Relaxed structures from a DFT study of CH3C(CH3)O adsorbed on N/Ti-terminated TiN(100)

They can include metastable forms and reference structures, such as a clean host or a free molecule. Learned potentials proposed many of the starting structures, and made any amorphous part.

A slab (C3H6N48OTi48), relaxed in rev-vdW-DF2 with the first 48 atoms held:
106
Lattice="10.7848 0 0 -4.148 9.9552 0 0 0 25" pbc="T T F"
N 0.01 0 6
Ti 2.084 0.415 6
N 4.158 0.83 6
Ti 6.232 1.244 6
N 8.306 1.659 6
Ti -0.405 2.074 6
N 1.669 2.489 6
Ti 3.743 2.904 6
N 5.817 3.318 6
Ti 7.891 3.733 6
N -0.82 4.148 6
Ti 1.254 4.563 6
N 3.328 4.978 6
Ti 5.402 5.392 6
N 7.476 5.807 6
Ti -1.234 6.222 6
N 0.84 6.637 6
Ti 2.914 7.052 6
N 4.988 7.466 6
Ti 7.062 7.881 6
N -1.649 8.296 6
Ti 0.425 8.711 6
N 2.499 9.126 6
Ti 4.573 9.54 6
Ti 0.01 0 8.115
N 2.084 0.415 8.115
Ti 4.158 0.83 8.115
N 6.232 1.244 8.115
Ti 8.306 1.659 8.115
N -0.405 2.074 8.115
Ti 1.669 2.489 8.115
N 3.743 2.904 8.115
Ti 5.817 3.318 8.115
N 7.891 3.733 8.115
Ti -0.82 4.148 8.115
N 1.254 4.563 8.115
Ti 3.328 4.978 8.115
N 5.402 5.392 8.115
Ti 7.476 5.807 8.115
N -1.234 6.222 8.115
Ti 0.84 6.637 8.115
N 2.914 7.052 8.115
Ti 4.988 7.466 8.115
N 7.062 7.881 8.115
Ti -1.649 8.296 8.115
N 0.425 8.711 8.115
Ti 2.499 9.126 8.115
N 4.573 9.54 8.115
N 0.011 0 10.241
Ti 2.082 0.408 10.218
N 4.159 0.826 10.242
Ti 6.234 1.25 10.221
N 8.306 1.659 10.242
Ti -0.406 2.07 10.223
N 1.67 2.493 10.241
Ti 3.746 2.911 10.218
N 5.817 3.319 10.241
Ti 7.888 3.73 10.223
N -0.82 4.148 10.237
Ti 1.251 4.587 10.233
N 3.326 4.979 10.245
Ti 5.397 5.388 10.218
N 7.48 5.809 10.242
Ti -1.21 6.228 10.234
Ti 2.89 7.043 10.23
N 4.984 7.465 10.242
Ti 7.067 7.886 10.218
N -1.647 8.294 10.244
Ti 0.426 8.686 10.229
N 2.499 9.126 10.244
Ti 4.577 9.544 10.221
N 0.84 6.637 10.252
Ti 0.011 -0.001 12.236
Ti 4.16 0.831 12.231
Ti 8.305 1.658 12.236
Ti 1.673 2.484 12.228
Ti 5.817 3.319 12.236
Ti -0.822 4.144 12.23
Ti 3.334 4.976 12.236
Ti 7.471 5.81 12.229
Ti 4.987 7.469 12.232
Ti -1.652 8.3 12.236
Ti 2.498 9.125 12.236
N 2.085 0.415 12.388
N 6.232 1.245 12.388
N -0.404 2.074 12.393
N 3.744 2.902 12.388
N 7.891 3.734 12.393
N 1.258 4.544 12.378
N 5.403 5.394 12.388
N -1.254 6.218 12.378
Ti 0.84 6.636 12.359
N 2.931 7.058 12.372
N 7.06 7.882 12.388
N 0.424 8.729 12.369
N 4.573 9.541 12.388
O 0.868 6.72 14.493
H 0.256 4.102 14.832
H -1.261 5.035 14.861
C -0.322 4.844 15.411
C 0.463 6.122 15.508
H -0.568 4.423 16.394
H 1.318 7.622 16.78
C 0.753 6.686 16.866
H -0.187 6.868 17.413
H 1.326 5.96 17.468

A slab (C3H6N48OTi48), relaxed in rev-vdW-DF2 with the first 48 atoms held:
106
Lattice="10.7848 0 0 -4.148 9.9552 0 0 0 25" pbc="T T F"
N 0.01 0 6
Ti 2.084 0.415 6
N 4.158 0.83 6
Ti 6.232 1.244 6
N 8.306 1.659 6
Ti -0.405 2.074 6
N 1.669 2.489 6
Ti 3.743 2.904 6
N 5.817 3.318 6
Ti 7.891 3.733 6
N -0.82 4.148 6
Ti 1.254 4.563 6
N 3.328 4.978 6
Ti 5.402 5.392 6
N 7.476 5.807 6
Ti -1.234 6.222 6
N 0.84 6.637 6
Ti 2.914 7.052 6
N 4.988 7.466 6
Ti 7.062 7.881 6
N -1.649 8.296 6
Ti 0.425 8.711 6
N 2.499 9.126 6
Ti 4.573 9.54 6
Ti 0.01 0 8.115
N 2.084 0.415 8.115
Ti 4.158 0.83 8.115
N 6.232 1.244 8.115
Ti 8.306 1.659 8.115
N -0.405 2.074 8.115
Ti 1.669 2.489 8.115
N 3.743 2.904 8.115
Ti 5.817 3.318 8.115
N 7.891 3.733 8.115
Ti -0.82 4.148 8.115
N 1.254 4.563 8.115
Ti 3.328 4.978 8.115
N 5.402 5.392 8.115
Ti 7.476 5.807 8.115
N -1.234 6.222 8.115
Ti 0.84 6.637 8.115
N 2.914 7.052 8.115
Ti 4.988 7.466 8.115
N 7.062 7.881 8.115
Ti -1.649 8.296 8.115
N 0.425 8.711 8.115
Ti 2.499 9.126 8.115
N 4.573 9.54 8.115
N 0.013 0.001 10.241
Ti 2.107 0.427 10.233
Ti 6.209 1.234 10.229
N 8.303 1.658 10.243
Ti -0.397 2.08 10.222
N 1.671 2.488 10.236
Ti 3.741 2.877 10.233
N 5.817 3.317 10.246
Ti 7.897 3.737 10.221
N -0.819 4.147 10.24
Ti 1.252 4.553 10.222
N 3.329 4.974 10.241
Ti 5.405 5.398 10.22
N 7.477 5.807 10.242
Ti -1.236 6.215 10.221
N 0.84 6.64 10.243
Ti 2.916 7.06 10.219
N 4.987 7.467 10.24
Ti 7.058 7.876 10.22
N -1.649 8.297 10.246
Ti 0.425 8.737 10.23
N 2.496 9.127 10.243
Ti 4.566 9.535 10.219
N 4.158 0.829 10.253
Ti 8.307 1.659 12.232
Ti 1.666 2.491 12.231
Ti 5.822 3.322 12.235
Ti -0.82 4.149 12.236
Ti 3.331 4.982 12.228
Ti 7.476 5.807 12.236
Ti 0.841 6.636 12.233
Ti 4.987 7.467 12.235
Ti -1.651 8.29 12.235
Ti 2.499 9.126 12.238
Ti -4.142 9.951 12.227
N 2.066 0.408 12.378
Ti 4.157 0.829 12.36
N 6.251 1.248 12.369
N -0.406 2.072 12.392
N 3.742 2.924 12.378
N 7.891 3.733 12.389
N 1.256 4.564 12.393
N 5.403 5.393 12.389
N -1.234 6.222 12.389
N 2.914 7.05 12.387
N 7.061 7.881 12.389
N 0.428 8.693 12.372
N 4.574 9.541 12.387
O 4.242 0.803 14.49
H 1.633 1.42 14.83
H 2.559 2.94 14.896
C 2.37 1.987 15.424
C 3.65 1.206 15.511
H 1.944 2.211 16.411
H 5.166 0.359 16.769
C 4.227 0.915 16.863
H 4.405 1.856 17.413
H 3.51 0.336 17.47

A slab (C3H6N48OTi48), relaxed in rev-vdW-DF2 with the first 48 atoms held:
106
Lattice="10.7848 0 0 -4.148 9.9552 0 0 0 25" pbc="T T F"
N 0.01 0 6
Ti 2.084 0.415 6
N 4.158 0.83 6
Ti 6.232 1.244 6
N 8.306 1.659 6
Ti -0.405 2.074 6
N 1.669 2.489 6
Ti 3.743 2.904 6
N 5.817 3.318 6
Ti 7.891 3.733 6
N -0.82 4.148 6
Ti 1.254 4.563 6
N 3.328 4.978 6
Ti 5.402 5.392 6
N 7.476 5.807 6
Ti -1.234 6.222 6
N 0.84 6.637 6
Ti 2.914 7.052 6
N 4.988 7.466 6
Ti 7.062 7.881 6
N -1.649 8.296 6
Ti 0.425 8.711 6
N 2.499 9.126 6
Ti 4.573 9.54 6
Ti 0.01 0 8.115
N 2.084 0.415 8.115
Ti 4.158 0.83 8.115
N 6.232 1.244 8.115
Ti 8.306 1.659 8.115
N -0.405 2.074 8.115
Ti 1.669 2.489 8.115
N 3.743 2.904 8.115
Ti 5.817 3.318 8.115
N 7.891 3.733 8.115
Ti -0.82 4.148 8.115
N 1.254 4.563 8.115
Ti 3.328 4.978 8.115
N 5.402 5.392 8.115
Ti 7.476 5.807 8.115
N -1.234 6.222 8.115
Ti 0.84 6.637 8.115
N 2.914 7.052 8.115
Ti 4.988 7.466 8.115
N 7.062 7.881 8.115
Ti -1.649 8.296 8.115
N 0.425 8.711 8.115
Ti 2.499 9.126 8.115
N 4.573 9.54 8.115
N 0.016 0.002 10.242
Ti 2.106 0.419 10.226
Ti 6.204 1.266 10.212
N 8.301 1.657 10.239
Ti -0.405 2.073 10.216
N 1.674 2.489 10.244
Ti 3.774 2.886 10.212
Ti 7.86 3.727 10.222
N -0.828 4.145 10.245
Ti 1.253 4.563 10.222
N 3.329 4.972 10.24
Ti 5.408 5.361 10.222
N 7.476 5.807 10.25
Ti -1.233 6.221 10.226
N 0.839 6.643 10.242
Ti 2.913 7.051 10.216
N 4.988 7.457 10.245
Ti 7.061 7.882 10.226
Ti 0.421 8.732 10.226
N 2.497 9.13 10.244
Ti 4.573 9.539 10.222
N 4.159 0.832 10.262
N 5.816 3.317 10.282
N -1.649 8.296 10.251
Ti 0.007 0 12.234
Ti 8.311 1.655 12.223
Ti 1.658 2.489 12.234
Ti -0.813 4.149 12.234
Ti 3.323 4.98 12.224
Ti 7.472 5.801 12.244
Ti 0.84 6.634 12.234
Ti 4.986 7.472 12.234
Ti -1.647 8.3 12.247
Ti 2.504 9.115 12.233
N 6.268 1.216 12.271
N 3.703 2.926 12.273
N 2.086 0.419 12.396
Ti 4.165 0.839 12.426
N -0.406 2.074 12.381
N 7.889 3.728 12.382
N 1.25 4.564 12.383
N 5.399 5.388 12.382
N -1.236 6.222 12.387
N 2.915 7.051 12.381
N 7.062 7.879 12.387
N 0.429 8.714 12.396
N 4.576 9.537 12.382
Ti 5.807 3.303 12.589
O 5.472 2.802 14.323
C 4.682 1.607 14.52
H 6.467 0.374 14.782
H 2.838 2.749 14.784
C 5.522 0.607 15.306
C 3.435 1.982 15.311
H 2.797 1.101 15.48
H 0.823 9.622 15.464
H 5.801 1.015 16.299
H 3.703 2.409 16.298

A slab (C3H6N48OTi48), relaxed in rev-vdW-DF2 with the first 48 atoms held:
106
Lattice="10.7848 0 0 -4.148 9.9552 0 0 0 25" pbc="T T F"
N 0.01 0 6
Ti 2.084 0.415 6
N 4.158 0.83 6
Ti 6.232 1.244 6
N 8.306 1.659 6
Ti -0.405 2.074 6
N 1.669 2.489 6
Ti 3.743 2.904 6
N 5.817 3.318 6
Ti 7.891 3.733 6
N -0.82 4.148 6
Ti 1.254 4.563 6
N 3.328 4.978 6
Ti 5.402 5.392 6
N 7.476 5.807 6
Ti -1.234 6.222 6
N 0.84 6.637 6
Ti 2.914 7.052 6
N 4.988 7.466 6
Ti 7.062 7.881 6
N -1.649 8.296 6
Ti 0.425 8.711 6
N 2.499 9.126 6
Ti 4.573 9.54 6
Ti 0.01 0 8.115
N 2.084 0.415 8.115
Ti 4.158 0.83 8.115
N 6.232 1.244 8.115
Ti 8.306 1.659 8.115
N -0.405 2.074 8.115
Ti 1.669 2.489 8.115
N 3.743 2.904 8.115
Ti 5.817 3.318 8.115
N 7.891 3.733 8.115
Ti -0.82 4.148 8.115
N 1.254 4.563 8.115
Ti 3.328 4.978 8.115
N 5.402 5.392 8.115
Ti 7.476 5.807 8.115
N -1.234 6.222 8.115
Ti 0.84 6.637 8.115
N 2.914 7.052 8.115
Ti 4.988 7.466 8.115
N 7.062 7.881 8.115
Ti -1.649 8.296 8.115
N 0.425 8.711 8.115
Ti 2.499 9.126 8.115
N 4.573 9.54 8.115
N 0.01 0 10.242
Ti 2.083 0.407 10.219
N 4.158 0.834 10.243
Ti 6.234 1.252 10.218
N 8.305 1.659 10.24
Ti -0.408 2.07 10.222
N 1.67 2.489 10.243
Ti 3.742 2.931 10.236
N 5.815 3.32 10.244
Ti 7.885 3.727 10.22
N -0.816 4.149 10.241
Ti 1.277 4.572 10.227
Ti 5.38 5.383 10.222
N 7.473 5.806 10.243
Ti -1.227 6.228 10.22
N 0.843 6.636 10.243
Ti 2.915 7.024 10.236
N 4.987 7.466 10.245
Ti 7.065 7.885 10.222
N -1.649 8.295 10.241
Ti 0.423 8.705 10.216
N 2.499 9.121 10.243
Ti 4.574 9.547 10.22
N 3.329 4.978 10.255
Ti 0.009 -0.001 12.237
Ti 4.16 0.829 12.232
Ti 8.306 1.661 12.236
Ti 1.67 2.483 12.232
Ti 5.818 3.319 12.238
Ti -0.825 4.146 12.227
Ti 7.481 5.809 12.23
Ti 0.839 6.642 12.235
Ti 4.989 7.465 12.236
Ti -1.649 8.295 12.236
Ti 2.501 9.127 12.232
N 2.084 0.413 12.389
N 6.233 1.243 12.386
N -0.406 2.075 12.393
N 3.746 2.878 12.379
N 7.892 3.735 12.388
N 1.243 4.558 12.367
Ti 3.321 4.975 12.376
N 5.42 5.398 12.354
N -1.235 6.221 12.391
N 2.909 7.075 12.379
N 7.062 7.88 12.389
N 0.425 8.712 12.387
N 4.573 9.541 12.388
O 3.452 4.982 14.472
H 1.256 3.468 15.096
H 0.817 5.168 15.103
C 1.43 4.419 15.635
C 2.878 4.791 15.566
H 4.7 5.19 16.623
H 1.075 4.316 16.668
C 3.658 4.928 16.839
H 3.625 3.986 17.415
H 3.209 5.701 17.486

A slab (C3H6N48OTi48), relaxed in rev-vdW-DF2 with the first 48 atoms held:
106
Lattice="10.7848 0 0 -4.148 9.9552 0 0 0 25" pbc="T T F"
N 0.01 0 6
Ti 2.084 0.415 6
N 4.158 0.83 6
Ti 6.232 1.244 6
N 8.306 1.659 6
Ti -0.405 2.074 6
N 1.669 2.489 6
Ti 3.743 2.904 6
N 5.817 3.318 6
Ti 7.891 3.733 6
N -0.82 4.148 6
Ti 1.254 4.563 6
N 3.328 4.978 6
Ti 5.402 5.392 6
N 7.476 5.807 6
Ti -1.234 6.222 6
N 0.84 6.637 6
Ti 2.914 7.052 6
N 4.988 7.466 6
Ti 7.062 7.881 6
N -1.649 8.296 6
Ti 0.425 8.711 6
N 2.499 9.126 6
Ti 4.573 9.54 6
Ti 0.01 0 8.115
N 2.084 0.415 8.115
Ti 4.158 0.83 8.115
N 6.232 1.244 8.115
Ti 8.306 1.659 8.115
N -0.405 2.074 8.115
Ti 1.669 2.489 8.115
N 3.743 2.904 8.115
Ti 5.817 3.318 8.115
N 7.891 3.733 8.115
Ti -0.82 4.148 8.115
N 1.254 4.563 8.115
Ti 3.328 4.978 8.115
N 5.402 5.392 8.115
Ti 7.476 5.807 8.115
N -1.234 6.222 8.115
Ti 0.84 6.637 8.115
N 2.914 7.052 8.115
Ti 4.988 7.466 8.115
N 7.062 7.881 8.115
Ti -1.649 8.296 8.115
N 0.425 8.711 8.115
Ti 2.499 9.126 8.115
N 4.573 9.54 8.115
N 0.01 0.001 10.245
Ti 2.083 0.443 10.236
N 4.155 0.83 10.242
Ti 6.224 1.238 10.22
N 8.309 1.66 10.243
Ti -0.382 2.083 10.222
Ti 3.72 2.894 10.227
N 5.814 3.317 10.241
Ti 7.898 3.739 10.22
N -0.818 4.146 10.244
Ti 1.255 4.535 10.236
N 3.328 4.978 10.245
Ti 5.406 5.397 10.222
N 7.477 5.807 10.24
Ti -1.237 6.214 10.218
N 0.84 6.632 10.243
Ti 2.915 7.059 10.219
N 4.988 7.467 10.242
Ti 7.06 7.875 10.22
N -1.65 8.3 10.243
Ti 0.427 8.717 10.217
N 2.498 9.126 10.241
Ti 4.57 9.536 10.222
N 1.669 2.489 10.255
Ti 0.009 0.001 12.236
Ti 4.159 0.824 12.233
Ti 8.301 1.657 12.23
Ti 5.823 3.319 12.227
Ti -0.82 4.146 12.238
Ti 3.329 4.984 12.233
Ti 7.476 5.806 12.236
Ti 0.838 6.637 12.232
Ti 4.989 7.467 12.237
Ti -1.651 8.294 12.232
Ti 2.499 9.127 12.236
N 2.09 0.39 12.378
N 6.233 1.246 12.391
N -0.422 2.069 12.354
Ti 1.677 2.491 12.376
N 3.755 2.908 12.367
N 7.89 3.731 12.388
N 1.251 4.587 12.38
N 5.403 5.392 12.393
N -1.235 6.223 12.386
N 2.914 7.053 12.388
N 7.061 7.881 12.388
N 0.425 8.709 12.388
N 4.573 9.541 12.39
O 1.555 2.445 14.471
H 4.164 1.892 15.064
H 3.915 3.629 15.136
C 2.159 2.475 15.565
C 3.64 2.682 15.634
H 0.319 2.173 16.623
H 4.011 2.688 16.667
C 1.387 2.3 16.838
H 1.757 1.422 17.395
H 1.53 3.17 17.502
